Relaxed point defects in Li5TaO5 (C2/m)

Each is one defect in a periodic cell, named by the atoms that it adds and removes. Nearby atoms may have rearranged, and its site needn't be the most stable one. Unless it was free, the lattice is the bulk crystal's, which may come from another functional.

O in place of one Li atom (Li39O41Ta8, charge -1), loosely relaxed in r2SCAN:
88
Lattice="9.7086 0 0.0067 1.8551 7.9852 -5.4887 -1.8551 7.9852 5.4887" pbc="T T T"
Li 4.321 7.962 -4.562
O 9.659 7.947 -4.496
O 2.586 7.921 -3.768
O 7.521 5.887 -3.725
O 7.511 9.943 -3.72
Li 3.063 5.999 -3.465
Li 7.882 7.92 -3.538
Li 3.005 9.835 -3.452
O 5.928 7.955 -2.875
Ta 5.771 6.009 -2.754
Ta 10.584 11.937 -2.76
O 10.636 5.94 -2.745
Ta 0.933 7.924 -2.73
O 0.967 9.946 -2.743
Ta 5.821 9.977 -2.729
Li 3.645 3.955 -1.956
Li 8.507 5.952 -2.013
Li 8.524 9.906 -2.002
Li 3.407 12.234 -1.955
O 8.89 3.949 -1.793
O 4.084 5.84 -1.795
O 8.857 7.935 -1.843
O 8.864 11.934 -1.814
O 3.992 9.452 -1.697
O 4.419 10.856 -1.456
O 6.706 1.963 -0.991
O 1.841 3.946 -0.99
O 6.729 5.978 -1.012
O 6.803 9.888 -1.028
O 1.777 11.986 -0.996
O 6.719 13.922 -1.022
Li 7.192 3.977 -0.88
Li 2.41 6.031 -0.873
O 1.681 7.927 -0.932
Li 7.225 7.945 -0.879
Li 7.208 11.934 -0.863
Li 2.349 1.957 -0.802
Li 2.285 9.85 -0.823
Li 2.333 14.02 -0.803
Li 4.897 1.974 -0.009
Li 0.011 3.967 -0.014
Li 4.866 6.022 -0.037
Li 9.657 7.944 -0.019
Li 9.698 11.955 -0.001
Li 4.862 13.882 -0.016
Li 9.624 15.933 0.012
Li 4.836 9.86 0.072
Li 7.337 1.932 0.833
Li 7.358 5.998 0.828
Li 2.49 7.958 0.826
Li 7.361 9.937 0.831
Li 2.492 11.944 0.827
Li 7.331 13.932 0.834
Li 2.489 3.967 0.864
O 7.821 3.956 0.979
O 2.987 5.991 0.98
O 7.877 7.97 0.99
O 2.956 9.936 1.017
O 7.86 11.923 0.987
O 2.972 13.939 0.993
O 2.898 1.981 1.095
O 0.782 4.018 1.798
O 5.697 6.08 1.759
O 0.814 7.95 1.803
O 5.672 9.917 1.796
O 0.811 11.928 1.798
Li 6.026 3.979 1.933
Li 1.221 6.006 1.919
Li 6.064 7.982 1.976
Li 1.182 9.944 1.997
Li 6.009 11.934 1.968
O 4.171 4.008 2.526
Ta 3.964 5.951 2.702
O 8.714 5.964 2.746
Ta -0.924 7.952 2.747
O -0.929 9.944 2.748
Ta 3.922 9.974 2.749
O 3.993 11.935 2.715
Ta 8.778 11.937 2.748
O 3.917 7.967 2.764
Li 6.676 5.979 3.487
Li 1.837 7.954 3.505
Li 6.657 9.948 3.518
O 2.201 5.981 3.673
O 7.034 7.973 3.707
O 2.185 9.969 3.732
O 0.013 7.959 4.497
Li 5.331 7.947 4.636

O in place of one Li atom (Li39O41Ta8, charge -3), loosely relaxed in r2SCAN:
88
Lattice="9.7086 0 0.0067 1.8551 7.9852 -5.4887 -1.8551 7.9852 5.4887" pbc="T T T"
Li 4.162 7.922 -4.717
O 9.544 7.969 -4.376
O 7.482 5.996 -3.671
O 7.496 9.974 -3.663
O 2.676 7.966 -3.581
Li 2.927 5.982 -3.465
Li 2.95 9.923 -3.509
Li 7.871 7.972 -3.417
O 5.77 3.981 -2.718
Ta 5.757 5.982 -2.715
O 10.611 5.961 -2.719
Ta 10.623 7.901 -2.747
O 5.803 7.976 -2.677
Ta 5.758 9.959 -2.715
O 10.605 9.965 -2.735
O 5.774 11.949 -2.72
Ta 10.617 12.01 -2.712
Li 3.611 4.019 -1.968
Li 8.593 5.976 -1.953
Li 3.633 11.94 -1.974
Li 3.608 7.976 -1.917
Li 8.559 9.947 -1.944
O 8.86 4.076 -1.797
O 4.034 6.009 -1.752
O 4.022 9.969 -1.762
O 8.871 7.985 -1.715
O 8.873 11.937 -1.738
O 6.677 1.962 -0.953
O 1.916 4.092 -1.013
O 6.674 5.955 -0.957
O 1.843 7.992 -0.957
O 6.675 9.981 -0.958
O 1.871 11.921 -0.978
O 6.698 13.976 -0.97
Li 2.29 5.987 -0.862
Li 2.306 9.947 -0.851
Li 2.296 13.97 -0.891
Li 2.328 1.934 -0.763
Li 7.237 4.021 -0.805
Li 7.23 7.921 -0.775
Li 7.212 12.001 -0.784
Li 0.079 3.744 -0.085
Li 4.852 1.953 0.019
Li 4.84 5.953 0.028
Li 4.832 9.98 0.034
Li 4.829 13.983 0.028
Li 9.603 8.09 0.136
Li 9.604 11.813 0.128
Li 2.461 4.015 0.833
Li 7.37 9.944 0.815
Li 7.37 1.95 0.933
Li 7.383 5.975 0.915
Li 2.427 7.906 0.854
Li 2.441 12.013 0.856
Li 7.367 13.967 0.939
O 2.981 1.964 1.025
O 7.797 3.958 1.038
O 3.006 5.961 1.014
O 7.803 7.859 1.047
O 3.012 9.979 1.006
O 2.98 13.969 1.019
O 7.766 12.057 1.062
O 9.086 9.971 1.674
O 0.797 3.953 1.791
O 5.645 5.927 1.813
O 0.812 7.865 1.825
O 5.661 9.961 1.832
O 0.815 12.063 1.846
Li 1.243 9.94 1.856
Li 6.032 3.962 2.029
Li 1.079 5.982 2.015
Li 6.106 7.924 1.963
Li 6.065 12.001 2.025
O 3.86 7.964 2.747
O -0.938 5.963 2.814
Ta 3.918 5.968 2.77
Ta -0.946 8.257 2.837
Ta 3.918 9.966 2.77
Ta 8.767 11.691 2.779
Li 6.758 6.008 3.53
Li 1.803 7.923 3.456
O 6.992 7.908 3.601
O 2.191 5.9 3.723
Li 6.594 9.9 3.712
O 2.171 9.989 3.697
O -1.255 10.001 3.909
O 0.179 7.897 4.405
Li 5.504 7.909 4.751

O in place of one Li atom (Li39O41Ta8, charge +2, atomic moments summing to 0.9 μB), loosely relaxed in r2SCAN:
88
Lattice="9.7086 0 0.0067 1.8551 7.9852 -5.4887 -1.8551 7.9852 5.4887" pbc="T T T"
O 9.892 7.986 -4.858
Li 4.26 7.985 -4.684
O 7.521 6.046 -3.715
O 7.521 9.924 -3.714
Li 3.035 5.994 -3.544
O 2.726 7.983 -3.541
Li 3.035 9.975 -3.545
Li 7.682 7.985 -3.376
O 10.589 6.027 -2.865
O 10.591 9.945 -2.865
Ta 5.771 5.985 -2.746
O 5.775 7.985 -2.716
Ta 5.771 9.986 -2.745
Ta 1.075 7.985 -2.591
Li 3.64 4.001 -1.969
Li 8.521 6.012 -2.008
Li 8.52 9.959 -2.007
Li 3.64 11.971 -1.968
Li 3.811 7.985 -1.949
O 8.916 7.986 -1.855
O 8.884 4.039 -1.798
O 4.052 5.972 -1.782
O 4.051 10 -1.783
O 8.884 11.932 -1.798
O 6.727 1.995 -0.983
O 1.845 4.044 -1.01
O 6.716 6.013 -0.998
O 6.715 9.959 -0.997
O 1.844 11.928 -1.01
O 6.727 13.977 -0.984
Li 7.204 4.059 -0.851
O 1.853 7.985 -0.902
Li 7.204 11.912 -0.851
Li 2.34 2.002 -0.848
Li 2.426 5.933 -0.794
Li 7.194 7.986 -0.838
Li 2.425 10.038 -0.794
Li 2.34 13.97 -0.848
Li 4.81 2.017 0.014
Li 9.7 4.026 -0.002
Li 4.901 5.956 -0.005
Li 9.636 7.985 -0.005
Li 4.901 10.014 -0.004
Li 9.7 11.946 -0.003
Li 4.81 13.954 0.014
Li 7.33 2.141 0.839
Li 2.487 3.97 0.834
Li 2.487 12 0.834
Li 7.331 13.83 0.839
Li 7.355 6 0.863
Li 2.591 7.985 0.9
Li 7.355 9.97 0.863
O 2.978 2.006 1.001
O 7.83 4.038 0.999
O 3.02 5.994 1.009
O 3.02 9.976 1.009
O 7.831 11.932 0.999
O 2.978 13.963 1
O 7.828 7.985 1.082
O 0.85 7.986 1.745
O 0.8 4.021 1.79
O 5.685 6.028 1.815
Li 5.955 7.985 1.799
O 5.686 9.941 1.816
O 0.8 11.948 1.79
Li 6.021 3.988 1.977
Li 1.255 5.935 1.959
Li 1.255 10.036 1.959
Li 6.022 11.983 1.977
O 3.987 3.987 2.734
Ta 8.769 3.988 2.742
Ta -0.75 7.985 2.725
O 3.988 11.984 2.733
Ta 8.77 11.983 2.742
Ta 3.934 5.957 2.75
O 8.708 6.015 2.834
O 3.921 7.985 2.796
Ta 3.934 10.014 2.75
O 8.707 9.956 2.833
Li 6.66 5.873 3.528
Li 1.912 7.986 3.546
Li 6.66 10.097 3.529
O 2.195 5.962 3.692
O 2.195 10.012 3.692
O 6.936 7.985 3.968
O 0.134 7.987 4.421
Li 4.971 7.985 4.482
O 7.296 7.992 5.321

O in place of one Li atom (Li39O41Ta8, charge -2, atomic moments summing to 0.8 μB), loosely relaxed in r2SCAN:
88
Lattice="9.7086 0 0.0067 1.8551 7.9852 -5.4887 -1.8551 7.9852 5.4887" pbc="T T T"
Li 4.289 7.951 -4.63
O 9.656 7.965 -4.509
O 2.58 7.943 -3.799
O 7.524 5.981 -3.692
O 7.498 9.974 -3.729
Li 3.062 5.991 -3.475
Li 7.881 7.947 -3.528
Li 3.045 9.892 -3.482
O 10.633 5.934 -2.782
Ta 5.756 5.974 -2.764
Ta 0.947 7.935 -2.751
O 5.875 7.933 -2.765
Ta 0.941 11.929 -2.752
O 0.954 9.942 -2.729
Ta 5.728 9.889 -2.735
O 5.798 11.943 -2.747
Li 3.632 3.911 -2.01
Li 8.49 5.933 -2.023
Li 8.482 9.939 -2.009
O 8.894 3.943 -1.809
O 4.071 5.782 -1.793
O 8.865 7.944 -1.835
O 4.037 9.983 -1.846
O 8.89 11.931 -1.818
Li 3.741 11.949 -1.709
O 6.699 1.98 -1.021
O 1.833 3.922 -1.018
O 6.709 5.919 -1.01
O 1.717 7.899 -0.969
O 6.733 9.911 -1.03
O 1.826 11.965 -0.995
O 6.738 13.959 -1.038
Li 2.359 1.947 -0.853
Li 7.223 3.949 -0.88
Li 2.411 5.994 -0.883
Li 7.192 7.933 -0.897
Li 2.402 9.805 -0.893
Li 7.072 11.93 -0.829
Li 2.359 13.966 -0.845
Li 4.838 1.963 -0.01
Li 9.708 3.942 -0.017
Li 4.852 5.957 -0.036
Li 9.667 7.922 -0.037
Li 4.833 10.068 -0.035
O 4.823 11.932 0.003
Li 9.71 11.937 -0.016
Li 4.862 13.787 -0.013
Li 7.305 1.955 0.82
Li 2.479 3.942 0.844
Li 7.337 5.927 0.823
Li 2.467 7.919 0.805
Li 7.334 9.91 0.816
Li 2.643 11.926 0.784
Li 7.324 13.963 0.825
O 2.98 1.935 0.977
O 7.854 3.939 0.981
O 2.991 5.949 0.974
O 7.842 7.916 0.97
O 2.951 9.856 0.985
O 7.859 11.93 0.957
O 2.938 14.002 1.003
Li 5.912 11.943 1.674
O 0.802 3.96 1.771
O 5.66 5.952 1.76
O 0.793 7.936 1.777
O 5.676 9.843 1.791
O 0.805 11.908 1.775
Li 1.201 9.936 1.938
Li 6.018 3.937 1.977
Li 1.189 5.929 1.966
Li 6.026 7.919 1.955
O 3.964 11.918 2.599
Ta 3.917 5.944 2.73
O 8.763 5.949 2.736
Ta 8.773 7.936 2.726
Ta 3.931 9.938 2.699
O 8.739 9.926 2.701
Ta 8.762 11.933 2.71
O 3.926 7.94 2.756
Li 6.644 5.924 3.49
Li 1.813 7.952 3.487
Li 6.647 9.954 3.469
O 2.17 6.008 3.647
O 7.025 7.936 3.677
O 2.183 9.943 3.681
O -0.009 7.961 4.461
Li 5.321 7.947 4.611
Li 7.758 7.951 5.47

O in place of one Ta atom (Li40O41Ta7, charge +1, atomic moments summing to 1.6 μB), loosely relaxed in r2SCAN:
88
Lattice="9.7086 0 0.0067 1.8551 7.9852 -5.4887 -1.8551 7.9852 5.4887" pbc="T T T"
Li 4.538 7.96 -4.706
O 10.046 7.469 -4.424
O 7.525 6.023 -3.696
O 2.497 7.727 -3.71
O 7.511 9.922 -3.702
Li 3.113 5.859 -3.486
Li 2.875 9.994 -3.49
Li 7.924 7.973 -3.419
O 1.122 7.498 -3.269
O 10.552 9.999 -2.944
O 5.705 7.991 -2.806
Ta 5.738 9.979 -2.773
Ta 10.601 11.863 -2.796
O 5.85 4.006 -2.652
Ta 5.788 6.013 -2.727
O 1.106 6.136 -2.556
Li 8.575 6.062 -1.953
Li 8.632 9.938 -2.035
Li 3.606 11.979 -2.003
Li 3.649 4.01 -1.932
Li 3.57 7.992 -1.934
O 8.914 4.083 -1.818
O 4.051 5.986 -1.777
O 3.996 9.981 -1.83
O 8.866 11.986 -1.806
O 8.817 8.003 -1.643
O 6.748 1.936 -0.961
O 1.834 4.103 -1.037
O 6.724 6.097 -0.998
O 6.632 9.975 -0.998
O 1.823 11.96 -1.027
O 6.688 14 -0.997
Li 7.208 4.06 -0.87
Li 2.316 9.998 -0.867
Li 7.202 11.935 -0.89
Li 2.328 13.934 -0.867
Li 2.34 1.975 -0.849
Li 2.331 6.076 -0.85
O 1.952 8.077 -0.791
Li 7.052 8.042 -0.748
Li 4.881 1.988 0.007
Li 9.683 4.105 -0.007
Li 4.824 6.018 0.012
Li 0.147 8.043 -0.043
Li 4.805 10.002 -0.004
Li 9.714 12.004 -0.042
Li 4.817 13.96 -0.004
Li 2.454 4.004 0.823
Li 7.31 9.993 0.819
Li 2.47 11.97 0.79
Li 7.246 13.803 0.767
Li 7.392 2.138 0.903
Li 7.343 6.008 0.851
O 2.929 1.975 0.982
O 7.791 4.083 0.956
O 2.979 6.018 1.001
O 7.827 8.048 1.013
O 3.01 10.008 1.02
O 7.847 12.01 1.006
O 2.992 13.943 1.002
Li 2.598 7.994 1.086
O 0.796 4.025 1.761
O 5.642 6.023 1.791
O 0.82 8.028 1.829
O 5.668 10.003 1.815
O 0.805 11.972 1.781
Li 6.015 4.017 1.97
Li 1.157 5.976 1.974
Li 6.041 8.003 1.969
Li 1.228 9.988 1.974
Li 6.016 11.999 2.016
O 3.941 3.988 2.707
Ta 3.905 5.972 2.739
O 8.77 6.003 2.73
Ta 8.774 7.905 2.721
Ta 8.785 11.866 2.726
O 3.908 7.997 2.753
O -0.936 9.984 2.804
Ta 3.94 10.006 2.775
Li 6.662 5.97 3.505
Li 1.793 7.99 3.548
Li 6.672 9.974 3.54
O 2.17 5.983 3.693
O 7.03 7.997 3.7
O 2.194 10.012 3.719
Li 5.254 7.969 4.407
O -0.012 7.981 4.509
Li -1.769 7.903 5.363

O in place of one Ta atom (Li40O41Ta7, charge -1, atomic moments summing to 1.7 μB), loosely relaxed in r2SCAN:
88
Lattice="9.7086 0 0.0067 1.8551 7.9852 -5.4887 -1.8551 7.9852 5.4887" pbc="T T T"
Li 4.501 7.962 -4.682
O 9.913 8.507 -4.478
O 2.862 7.992 -3.811
O 7.563 6.033 -3.676
O 7.519 9.985 -3.671
Li 2.816 6.106 -3.458
Li 3.024 9.902 -3.513
Li 8.023 8.019 -3.389
O 10.44 8.519 -3.18
O 10.539 5.928 -2.976
Ta 10.607 4.08 -2.785
O 5.76 7.974 -2.809
O 5.866 3.987 -2.733
Ta 5.779 5.995 -2.749
O 0.948 9.871 -2.698
Ta 5.768 9.944 -2.727
O 5.86 11.957 -2.62
Li 3.601 4.001 -2.012
Li 8.721 6.117 -2.047
Li 3.513 7.953 -2.019
Li 3.621 11.927 -1.972
Li 8.548 9.895 -1.914
O 8.88 3.955 -1.792
O 4.034 5.935 -1.836
O 4.029 9.996 -1.813
O 8.885 11.939 -1.787
O 8.79 7.997 -1.601
O 6.663 1.965 -0.993
O 1.83 4.009 -1.029
O 6.645 5.997 -0.97
O 6.664 9.904 -0.972
O 1.826 11.898 -1.041
Li 2.332 2 -0.876
Li 7.196 4.058 -0.907
Li 2.323 9.832 -0.891
Li 7.175 11.904 -0.859
O 6.731 14.036 -0.941
Li 2.365 6.04 -0.849
O 2.08 7.922 -0.818
Li 2.362 13.971 -0.839
Li 7.14 7.943 -0.744
Li 0.32 7.942 -0.219
Li 0.105 0.047 0.027
Li 4.807 2.006 0.003
Li 9.707 3.957 -0.042
Li 4.825 5.968 -0.008
Li 4.817 9.934 -0.005
Li 9.679 11.878 -0.008
Li 4.887 13.968 0.031
Li 7.216 2.184 0.766
Li 2.45 3.968 0.79
Li 7.31 5.986 0.843
Li 2.45 11.97 0.804
Li 7.321 9.933 0.861
Li 7.407 13.831 0.916
O 3.03 2.048 0.978
O 7.808 3.982 0.993
O 3.019 5.89 1.037
Li 2.572 7.96 0.964
O 2.987 10.006 1.001
O 7.786 11.851 0.961
O 3.068 13.917 0.956
O 7.735 7.929 1.079
O 0.78 3.96 1.765
O 5.663 5.966 1.833
O 0.802 7.931 1.782
O 5.647 9.925 1.812
O 0.791 11.922 1.753
Li 5.995 3.978 2.042
Li 1.205 5.964 1.957
Li 6.024 7.955 2.021
Li 1.155 9.975 1.957
Li 6.021 11.948 2.003
Ta 8.755 4.052 2.721
O 3.884 7.965 2.735
Ta 8.769 8.033 2.723
O -0.927 9.936 2.74
Ta 3.906 9.991 2.731
O 8.768 5.949 2.765
Ta 3.934 5.952 2.776
Li 1.79 7.964 3.505
Li 6.669 9.972 3.538
Li 6.664 5.993 3.56
O 2.182 5.947 3.703
O 2.162 9.986 3.678
O 7.05 7.953 3.762
O 0.044 7.951 4.473
Li 5.316 8.005 4.561

O in place of one Ta atom (Li40O41Ta7, charge -3), loosely relaxed in r2SCAN:
88
Lattice="9.7086 0 0.0067 1.8551 7.9852 -5.4887 -1.8551 7.9852 5.4887" pbc="T T T"
Li 2.029 8.02 -5.46
Li 4.329 7.957 -4.611
O 9.247 8.206 -4.587
O 2.734 7.976 -3.753
O 7.469 5.92 -3.716
O 7.5 10.097 -3.684
Li 7.569 8.021 -3.621
O 9.606 7.526 -3.381
Li 2.879 9.849 -3.418
Li 2.841 6.12 -3.344
Ta 5.766 5.97 -2.709
O 5.76 7.987 -2.735
Ta 5.794 10.013 -2.68
Ta 0.922 11.904 -2.692
Ta 0.933 4.034 -2.649
O 5.872 3.984 -2.624
O 0.937 10.033 -2.606
O 5.879 11.993 -2.588
O 1.096 5.853 -2.284
Li 1.387 8.068 -2.349
O 8.787 7.952 -2.193
Li 3.7 8.002 -2.065
Li 8.683 9.907 -2.055
Li 8.636 6.008 -2.005
Li 3.587 3.945 -1.905
Li 3.607 12.009 -1.934
O 8.856 3.939 -1.76
O 4.073 5.845 -1.756
O 4.087 10.136 -1.756
O 8.881 12.036 -1.745
O 6.719 1.988 -0.97
O 6.758 6.031 -0.986
O 6.819 9.895 -0.985
O 6.706 14.01 -0.969
O 1.812 3.668 -0.923
O 1.845 12.085 -0.95
Li 2.389 1.883 -0.758
Li 7.206 4.02 -0.842
Li 2.356 6.23 -0.812
Li 7.256 7.948 -0.803
O 2.443 8.054 -0.803
Li 2.348 9.885 -0.82
Li 7.226 11.966 -0.824
Li 2.316 14.014 -0.822
Li 4.854 2.046 0.045
Li 9.682 3.936 0.044
Li 4.772 6.051 0.033
Li 4.794 13.919 0.029
Li 4.705 9.868 0.053
Li 9.668 12.022 0.064
Li 2.421 3.915 0.841
Li 7.241 13.951 0.849
Li 7.312 2.109 0.881
Li 7.375 5.985 0.887
Li 2.482 8.036 0.94
Li 7.4 9.94 0.9
Li 2.417 12.029 0.86
O 3.077 1.997 1.041
O 7.827 3.997 1.024
O 7.724 7.938 1.034
O 7.838 12.082 1.049
O 3.03 13.942 1.014
O 2.981 5.837 1.059
O 2.972 10.126 1.082
O 0.801 3.99 1.824
O 5.646 6.001 1.805
O 5.65 9.957 1.792
O 0.794 11.964 1.838
O 0.863 7.987 1.902
Li 6.039 4.032 2.045
Li 1.135 5.991 1.973
Li 6.047 7.975 2.008
Li 1.132 9.977 1.987
Li 6.051 11.957 2.017
O 8.708 9.936 2.619
O 8.768 6.005 2.718
O 3.924 7.981 2.73
Ta 8.799 7.977 2.671
Ta 3.915 5.973 2.77
Ta 3.925 10 2.779
Li 6.717 6.017 3.528
Li 6.711 9.948 3.518
Li 1.774 7.977 3.568
O 2.18 5.994 3.73
O 2.202 9.957 3.749
O 7.054 7.981 3.766
O 0.024 7.991 4.486
Li 5.311 7.967 4.53

O in place of one Ta atom (Li40O41Ta7, charge -5), loosely relaxed in r2SCAN:
88
Lattice="9.7086 0 0.0067 1.8551 7.9852 -5.4887 -1.8551 7.9852 5.4887" pbc="T T T"
Li 11.106 7.918 -5.239
O 9.373 7.933 -4.658
Li 4.438 8.044 -4.739
O 2.901 7.295 -4.193
O 2.328 8.617 -3.842
O 7.541 5.94 -3.571
O 7.518 10.016 -3.609
Li 3.136 10.195 -3.535
Li 8.107 7.943 -3.396
Li 2.799 5.795 -3.284
O 5.559 7.983 -2.768
O 5.88 3.975 -2.686
Ta 10.56 4.03 -2.664
Ta 5.771 5.996 -2.707
Ta 5.795 9.966 -2.678
Ta 10.568 11.93 -2.656
O 0.94 5.896 -2.596
O 10.516 10.093 -2.499
Li 0.855 8.035 -2.331
Li 3.443 8.011 -2.334
Li 3.561 3.906 -1.908
Li 8.707 6.182 -1.922
Li 8.675 9.764 -1.896
Li 3.541 12.061 -1.89
O 4.033 5.751 -1.805
O 4.042 10.199 -1.81
O 8.84 3.927 -1.699
O 8.752 7.972 -1.703
O 8.834 12.109 -1.704
O 6.67 2.047 -0.951
O 2.336 7.977 -0.956
Li 2.28 9.805 -0.968
O 6.642 13.884 -0.966
O 1.802 3.861 -0.925
O 6.599 6.004 -0.909
Li 2.308 6.164 -0.885
O 6.622 9.966 -0.911
O 1.807 12.112 -0.927
Li 2.326 1.96 -0.815
Li 7.172 4.006 -0.78
Li 7.187 11.976 -0.781
Li 2.303 14.06 -0.754
Li 7.338 7.954 -0.676
Li 4.758 6.063 -0.012
Li 4.723 9.903 0.004
Li 4.899 1.991 0.067
Li 9.65 3.965 0.079
Li 9.67 12.032 0.065
Li 4.919 13.951 0.07
Li 2.466 4.025 0.845
Li 2.386 8.006 0.796
Li 7.329 6.03 0.914
Li 7.339 9.936 0.929
Li 2.449 11.979 0.853
Li 7.337 14.089 0.938
Li 7.381 1.798 0.979
O 3.055 2.047 1.008
O 2.962 5.918 1.037
O 3.194 13.826 0.965
O 7.801 4.026 1.058
O 2.97 10.052 1.051
O 7.785 11.958 1.056
O 7.669 7.983 1.151
O 0.772 4.046 1.832
O 5.632 6.033 1.835
O 0.826 7.993 1.844
O 5.639 9.943 1.837
O 0.763 11.901 1.833
Li 1.105 6.022 1.981
Li 1.124 9.954 1.963
Li 6.017 3.996 2.062
Li 6.033 7.985 2.085
Li 6.004 11.983 2.076
O 4.008 3.993 2.745
Ta -0.91 7.985 2.749
Ta 3.897 5.964 2.771
O 8.754 6.032 2.776
O 3.912 7.982 2.836
Ta 3.913 10.009 2.786
O 8.711 9.956 2.753
Li 1.818 7.993 3.486
Li 6.666 6.046 3.583
Li 6.676 9.928 3.6
O 2.161 5.985 3.712
O 2.177 10 3.735
O 7.032 7.982 3.793
O 0.17 8.046 4.421
Li 5.24 7.98 4.604

O in place of one Ta atom (Li40O41Ta7, charge -2, atomic moments summing to 0.9 μB), loosely relaxed in r2SCAN:
88
Lattice="9.7086 0 0.0067 1.8551 7.9852 -5.4887 -1.8551 7.9852 5.4887" pbc="T T T"
Li 1.973 8.031 -5.436
Li 4.359 7.967 -4.582
O 9.251 8.235 -4.635
O 7.457 5.905 -3.73
O 7.498 10.102 -3.698
O 2.739 7.987 -3.638
Li 7.566 8.019 -3.642
O 9.589 7.488 -3.47
Li 2.914 9.902 -3.394
Li 2.873 6.084 -3.323
O 5.792 3.976 -2.693
Ta 5.768 5.959 -2.713
O 5.774 7.982 -2.73
Ta 5.807 10.016 -2.69
Ta 0.93 11.908 -2.691
Ta 0.944 4.045 -2.648
O 0.944 10.023 -2.616
O 5.827 11.995 -2.637
O 1.089 5.877 -2.313
Li 1.199 8.109 -2.346
O 8.82 7.938 -2.238
Li 8.674 9.926 -2.065
Li 8.624 5.987 -2.001
Li 3.811 8.023 -2.026
Li 3.615 3.944 -1.916
Li 3.632 12.011 -1.937
O 8.865 3.942 -1.76
O 4.075 5.89 -1.729
O 4.098 10.101 -1.739
O 8.887 12.025 -1.745
O 6.71 2.014 -0.985
O 6.764 6.013 -0.995
O 6.825 9.901 -0.99
O 6.707 13.985 -0.979
O 1.841 3.723 -0.92
O 2.363 8.054 -0.896
Li 2.346 9.975 -0.86
O 1.866 12.054 -0.945
Li 2.37 1.907 -0.764
Li 7.225 4.02 -0.831
Li 2.343 6.124 -0.828
Li 7.256 7.945 -0.792
Li 7.242 11.954 -0.816
Li 2.298 14.007 -0.819
Li 4.841 2.049 0.032
Li -0.013 3.954 0.042
Li 4.819 6.001 0.042
Li 4.773 13.918 0.025
Li 4.78 9.937 0.054
Li 9.679 12.004 0.069
Li 7.226 13.901 0.832
Li 7.308 2.136 0.866
Li 2.44 3.935 0.857
Li 7.385 5.985 0.888
Li 7.416 9.945 0.909
Li 2.437 12.013 0.876
O 7.845 4.01 1.029
O 2.974 5.92 1.045
Li 2.48 7.976 0.956
O 2.972 10.016 1.041
O 2.992 13.971 1.03
O 3.047 1.979 1.05
O 7.734 7.938 1.055
O 7.856 12.065 1.054
O 0.815 3.997 1.83
O 5.649 5.985 1.805
O 5.654 9.973 1.792
O 0.809 11.961 1.841
O 0.858 7.975 1.921
Li 6.054 4.038 2.037
Li 1.124 5.99 2.001
Li 6.043 7.974 2.009
Li 1.125 9.961 1.995
Li 6.065 11.946 2.011
Ta 8.789 7.987 2.696
O 8.723 9.951 2.658
O -0.931 6.005 2.755
Ta 3.914 5.979 2.776
O 3.951 7.981 2.757
Ta 3.919 9.99 2.773
Li 6.718 6.008 3.531
Li 6.708 9.958 3.519
Li 1.759 7.977 3.6
O 2.176 6.001 3.736
O 2.194 9.949 3.741
O 7.042 7.981 3.767
O -0.016 7.998 4.539
Li 5.286 7.963 4.499

O in place of one Ta atom (Li40O41Ta7, charge -4, atomic moments summing to 0.9 μB), loosely relaxed in r2SCAN:
88
Lattice="9.7086 0 0.0067 1.8551 7.9852 -5.4887 -1.8551 7.9852 5.4887" pbc="T T T"
O 9.31 8.183 -4.744
Li 4.397 7.961 -4.648
O 10.322 7.32 -4.324
O 2.792 8.005 -3.782
O 7.532 5.967 -3.642
O 7.526 10.058 -3.628
Li 7.99 8.002 -3.37
Li 2.805 9.85 -3.385
Li 2.788 6.136 -3.328
O 10.614 10.039 -2.761
O 5.824 4.002 -2.716
Ta 5.784 6.003 -2.692
O 5.717 7.983 -2.691
Ta 5.788 9.966 -2.687
Ta 10.616 11.911 -2.696
O 5.801 11.983 -2.714
Ta 0.92 4.033 -2.637
O 1.038 5.861 -2.334
Li 0.919 7.966 -2.23
Li 3.596 8.018 -2.044
Li 8.74 9.794 -1.966
Li 3.613 11.99 -1.962
Li 3.599 3.972 -1.928
Li 8.777 6.204 -1.939
O 4.039 5.878 -1.793
O 8.778 8.001 -1.767
O 4.037 10.106 -1.805
O 8.865 3.908 -1.719
O 8.882 12.027 -1.721
O 6.662 2.07 -0.961
O 1.84 12.041 -0.954
O 6.672 13.937 -0.97
O 1.836 3.72 -0.916
O 6.629 5.975 -0.921
O 2.293 8.048 -0.853
O 6.633 10.008 -0.904
Li 2.377 1.902 -0.778
Li 7.203 4.035 -0.809
Li 2.31 6.225 -0.838
Li 2.341 9.866 -0.824
Li 7.218 11.93 -0.8
Li 2.333 13.998 -0.823
Li 7.349 7.985 -0.737
Li -0.011 3.968 0.044
Li 4.791 6.035 0.004
Li 4.795 9.945 0.012
Li 0.18 15.918 -0.007
Li 4.88 2.01 0.062
Li 9.672 12.005 0.074
Li 4.844 13.971 0.051
Li 7.275 13.868 0.829
Li 7.364 2.089 0.95
Li 2.457 3.917 0.871
Li 7.34 6.003 0.892
Li 2.426 8.017 0.886
Li 7.369 9.961 0.923
Li 2.446 12.037 0.879
O 3.093 1.968 1.009
O 7.806 4.038 1.031
O 2.966 5.908 1.04
O 3.079 13.971 0.994
O 7.662 7.956 1.112
O 2.972 10.089 1.058
O 7.823 12.018 1.069
O 0.798 4.02 1.814
O 5.638 5.996 1.83
O 5.646 9.97 1.832
O 0.789 11.982 1.834
O 0.847 7.98 1.91
Li 1.122 6.006 1.97
Li 6.015 7.984 2.038
Li 1.114 9.969 1.98
Li 6.032 4.01 2.062
Li 6.044 11.984 2.072
O 8.763 6.01 2.746
Ta 8.779 7.986 2.684
O 8.751 9.943 2.663
Ta 3.897 5.966 2.756
O 3.95 7.989 2.789
Ta 3.907 10.018 2.771
Li 6.695 6.017 3.569
Li 1.763 7.977 3.567
Li 6.68 9.953 3.554
O 2.168 5.992 3.725
O 2.18 9.963 3.73
O 7.034 7.997 3.76
O 0.027 7.976 4.499
Li 5.274 7.986 4.453
